Relaxed crystal structures

BaSr3Cu12O16 (Immm), relaxed in HSE06:
{"group": "Immm", "cell": {"a": 5.493, "b": 10.956, "c": 14.724}, "sites": [["Ba", "2a", 0, 0, 0], ["Sr", "4i", 0, 0, 0.2538], ["Sr", "2c", 0.5, 0.5, 0], ["Cu", "4j", 0.5, 0, 0.1357], ["Cu", "4j", 0.5, 0, 0.3768], ["Cu", "8l", 0, 0.2496, 0.1303], ["Cu", "8l", 0, 0.248, 0.3713], ["O", "16o", 0.2553, 0.127, 0.1344], ["O", "16o", 0.2536, 0.1256, 0.3765]]}

RbSr3Cu11AuO16 (Imm2), relaxed in HSE06:
{"group": "Imm2", "cell": {"a": 5.508, "b": 10.97, "c": 15.218}, "sites": [["Rb", "2a", 0, 0, -0.001], ["Sr", "2a", 0, 0, 0.2674], ["Sr", "2a", 0, 0, 0.5018], ["Sr", "2a", 0, 0, 0.7553], ["Au", "2b", 0.5, 0, 0.1472], ["Cu", "2b", 0.5, 0, 0.3835], ["Cu", "2b", 0.5, 0, 0.6247], ["Cu", "2b", 0.5, 0, 0.8609], ["Cu", "4d", 0, 0.2512, 0.1311], ["Cu", "4d", 0, 0.2477, 0.3706], ["Cu", "4d", 0, 0.2395, 0.64], ["Cu", "4d", 0, 0.2484, 0.8713], ["O", "8e", 0.259, 0.1337, 0.1546], ["O", "8e", 0.254, 0.1258, 0.3832], ["O", "8e", 0.2565, 0.1256, 0.6222], ["O", "8e", 0.2578, 0.1291, 0.8574]]}

RbSr3Cu11AuO16 (Imm2), relaxed in r2SCANh:
{"group": "Imm2", "cell": {"a": 5.489, "b": 10.946, "c": 14.931}, "sites": [["Rb", "2a", 0, 0, -0.0001], ["Sr", "2a", 0, 0, 0.2662], ["Sr", "2a", 0, 0, 0.5017], ["Sr", "2a", 0, 0, 0.754], ["Au", "2b", 0.5, 0, 0.1455], ["Cu", "2b", 0.5, 0, 0.3835], ["Cu", "2b", 0.5, 0, 0.6249], ["Cu", "2b", 0.5, 0, 0.8612], ["Cu", "4d", 0, 0.2516, 0.1301], ["Cu", "4d", 0, 0.2476, 0.3708], ["Cu", "4d", 0, 0.2394, 0.64], ["Cu", "4d", 0, 0.2482, 0.8714], ["O", "8e", 0.2576, 0.1349, 0.1541], ["O", "8e", 0.2541, 0.126, 0.3831], ["O", "8e", 0.2561, 0.1251, 0.6226], ["O", "8e", 0.258, 0.1292, 0.8581]]}

CsSr3Cu11AuO16 (C2/m), relaxed in HSE06:
{"group": "C2/m", "cell": {"a": 7.751, "b": 22.018, "c": 6.795, "beta": 126.1}, "sites": [["Cs", "2a", 0, 0, 0], ["Sr", "2b", 0, 0.5, 0], ["Sr", "4f", 0.25, 0.25, 0.5], ["Au", "2d", 0, 0.5, 0.5], ["Cu", "2c", 0, 0, 0.5], ["Cu", "4e", 0.25, 0.25, 0], ["Cu", "8j", 0.2678, 0.1247, -0.0047], ["Cu", "4h", 0, 0.37, 0.5], ["Cu", "4h", 0, 0.1264, 0.5], ["O", "8j", 0.4362, 0.0671, 0.2699], ["O", "8j", 0.85, 0.0649, 0.2588], ["O", "8j", 0.3865, 0.1876, 0.2431], ["O", "8j", 0.8695, 0.1881, 0.2469]]}

RbSr3Cu11AuO16 (Cm), relaxed in HSE06:
{"group": "Cm", "cell": {"a": 13.239, "b": 5.526, "c": 15.22, "beta": 124.28}, "sites": [["Rb", "2a", -0.0013, 0, 0.0003], ["Sr", "2a", 0.0011, 0, 0.264], ["Sr", "2a", 0.0002, 0, 0.5005], ["Sr", "2a", -0.0019, 0, 0.7367], ["Au", "2a", 0.2445, 0, -0.0015], ["Cu", "2a", 0.7553, 0, -0.0021], ["Cu", "2a", 0.2474, 0, 0.2631], ["Cu", "2a", 0.249, 0, 0.5008], ["Cu", "2a", 0.2465, 0, 0.7319], ["Cu", "2a", 0.7533, 0, 0.2695], ["Cu", "2a", 0.7504, 0, 0.4997], ["Cu", "2a", 0.7521, 0, 0.7379], ["Cu", "2a", 0.5053, 0, 0.1488], ["Cu", "2a", 0.4998, 0, 0.382], ["Cu", "2a", 0.4997, 0, 0.618], ["Cu", "2a", 0.4948, 0, 0.8549], ["O", "4b", 0.1307, 0.2668, 0.9134], ["O", "4b", 0.8721, 0.2579, 0.7886], ["O", "4b", 0.8713, 0.256, 0.0825], ["O", "4b", 0.1279, 0.2576, 0.2148], ["O", "4b", 0.1257, 0.2555, 0.6795], ["O", "4b", 0.8739, 0.2531, 0.5573], ["O", "4b", 0.1256, 0.2531, 0.4433], ["O", "4b", 0.8738, 0.2553, 0.3196]]}

RbSr3Cu11CoO16 (Cm), relaxed in HSE06:
{"group": "Cm", "cell": {"a": 13.2, "b": 5.479, "c": 15.209, "beta": 124.56}, "sites": [["Rb", "2a", -0.0026, 0, -0.0004], ["Sr", "2a", -0.0024, 0, 0.2618], ["Sr", "2a", 0, 0, 0.5], ["Sr", "2a", 1.0022, 0, 0.7389], ["Co", "2a", 0.245, 0, -0.003], ["Cu", "2a", 0.7534, 0, 0.0012], ["Cu", "2a", 0.2439, 0, 0.2616], ["Cu", "2a", 0.2493, 0, 0.5], ["Cu", "2a", 0.2507, 0, 0.7328], ["Cu", "2a", 0.7489, 0, 0.2677], ["Cu", "2a", 0.7506, 0, 0.4995], ["Cu", "2a", 0.7563, 0, 0.7387], ["Cu", "2a", 0.4984, 0, 0.1456], ["Cu", "2a", 0.498, 0, 0.3807], ["Cu", "2a", 0.5017, 0, 0.6189], ["Cu", "2a", 0.5025, 0, 0.8559], ["O", "4b", 0.1355, 0.2486, 0.922], ["O", "4b", 0.8773, 0.2581, 0.7887], ["O", "4b", 0.8607, 0.2714, 0.0763], ["O", "4b", 0.1228, 0.2566, 0.2126], ["O", "4b", 0.129, 0.2551, 0.682], ["O", "4b", 0.8752, 0.2528, 0.557], ["O", "4b", 0.1246, 0.2526, 0.4426], ["O", "4b", 0.8713, 0.2544, 0.3179]]}

RbCoO2 (I-42d), relaxed in HSE06:
{"group": "I-42d", "cell": {"a": 5.902, "c": 7.476}, "sites": [["Co", "4a", 0, 0, 0], ["Rb", "4b", 0, 0, 0.5], ["O", "8d", 0.1009, 0.25, 0.125]]}

RbSr3Cu11FeO16 (Cm), relaxed in HSE06:
{"group": "Cm", "cell": {"a": 13.205, "b": 5.475, "c": 15.245, "beta": 124.55}, "sites": [["Rb", "2a", 0.9962, 0, 0.9997], ["Sr", "2a", 0.9976, 0, 0.2623], ["Sr", "2a", -0.0002, 0, 0.4999], ["Sr", "2a", 0.0015, 0, 0.738], ["Fe", "2a", 0.244, 0, 0.9978], ["Cu", "2a", 0.7538, 0, 0.0025], ["Cu", "2a", 0.2439, 0, 0.2617], ["Cu", "2a", 0.2493, 0, 0.5001], ["Cu", "2a", 0.2506, 0, 0.7325], ["Cu", "2a", 0.749, 0, 0.268], ["Cu", "2a", 0.7506, 0, 0.4995], ["Cu", "2a", 0.7561, 0, 0.7383], ["Cu", "2a", 0.4989, 0, 0.1461], ["Cu", "2a", 0.498, 0, 0.3812], ["Cu", "2a", 0.5017, 0, 0.6189], ["Cu", "2a", 0.5023, 0, 0.8559], ["O", "4b", 0.1347, 0.2483, 0.9218], ["O", "4b", 0.8771, 0.2582, 0.788], ["O", "4b", 0.8614, 0.2701, 0.0786], ["O", "4b", 0.1228, 0.2563, 0.2126], ["O", "4b", 0.1288, 0.2553, 0.6818], ["O", "4b", 0.8752, 0.2527, 0.5571], ["O", "4b", 0.1247, 0.2526, 0.4427], ["O", "4b", 0.8713, 0.2542, 0.3187]]}

RbSr3Cu11GaO16 (Cm), relaxed in HSE06:
{"group": "Cm", "cell": {"a": 13.237, "b": 5.494, "c": 15.135, "beta": 124.48}, "sites": [["Rb", "2a", 0.9934, 0, 0.9994], ["Sr", "2a", 0.9986, 0, 0.2601], ["Sr", "2a", 0, 0, 0.4997], ["Sr", "2a", -0.0022, 0, 0.7376], ["Ga", "2a", 0.2443, 0, 0.9999], ["Cu", "2a", 0.7544, 0, 0.0026], ["Cu", "2a", 0.2458, 0, 0.262], ["Cu", "2a", 0.2491, 0, 0.5], ["Cu", "2a", 0.2489, 0, 0.7334], ["Cu", "2a", 0.751, 0, 0.2671], ["Cu", "2a", 0.7504, 0, 0.499], ["Cu", "2a", 0.7544, 0, 0.7394], ["Cu", "2a", 0.501, 0, 0.146], ["Cu", "2a", 0.4991, 0, 0.3806], ["Cu", "2a", 0.5009, 0, 0.6192], ["Cu", "2a", 0.5004, 0, 0.8574], ["O", "4b", 0.1335, 0.2529, 0.9234], ["O", "4b", 0.8749, 0.2583, 0.7894], ["O", "4b", 0.866, 0.2651, 0.0786], ["O", "4b", 0.1257, 0.257, 0.2122], ["O", "4b", 0.1276, 0.2549, 0.6828], ["O", "4b", 0.8746, 0.2532, 0.5569], ["O", "4b", 0.1252, 0.2531, 0.4429], ["O", "4b", 0.8727, 0.2548, 0.3179]]}

RbSr3Cu12O16 (C2/m), relaxed in HSE06:
{"group": "C2/m", "cell": {"a": 13.244, "b": 5.467, "c": 13.34, "beta": 109.95}, "sites": [["Rb", "2a", 0, 0, 0], ["Sr", "2d", 0, 0.5, 0.5], ["Sr", "4i", 0.2632, 0, 0.2567], ["Cu", "4i", 0.018, 0, 0.2623], ["Cu", "4i", 0.1174, 0, 0.6185], ["Cu", "4i", 0.2439, 0, 0.0007], ["Cu", "4i", 0.2506, 0, 0.4993], ["Cu", "4i", 0.3541, 0, 0.856], ["Cu", "4i", 0.4817, 0, 0.7315], ["O", "8j", 0.0519, 0.2454, 0.6807], ["O", "8j", 0.0881, 0.258, 0.2135], ["O", "8j", 0.1818, 0.2467, 0.5563], ["O", "8j", 0.2157, 0.2621, 0.0805]]}

RbSr3Cu11CoO16 (C2/m), relaxed in HSE06:
{"group": "C2/m", "cell": {"a": 7.535, "b": 21.785, "c": 6.653, "beta": 124.64}, "sites": [["Rb", "2a", 0, 0, 0], ["Sr", "2b", 0, 0.5, 0], ["Sr", "4f", 0.25, 0.25, 0.5], ["Co", "2d", 0, 0.5, 0.5], ["Cu", "2c", 0, 0, 0.5], ["Cu", "4e", 0.25, 0.25, 0], ["Cu", "8j", 0.2636, 0.1232, -0.0009], ["Cu", "4h", 0, 0.3736, 0.5], ["Cu", "4h", 0, 0.1263, 0.5], ["O", "8j", 0.4082, 0.061, 0.2702], ["O", "8j", 0.8484, 0.0645, 0.2583], ["O", "8j", 0.3767, 0.1863, 0.2449], ["O", "8j", 0.8671, 0.1876, 0.2452]]}
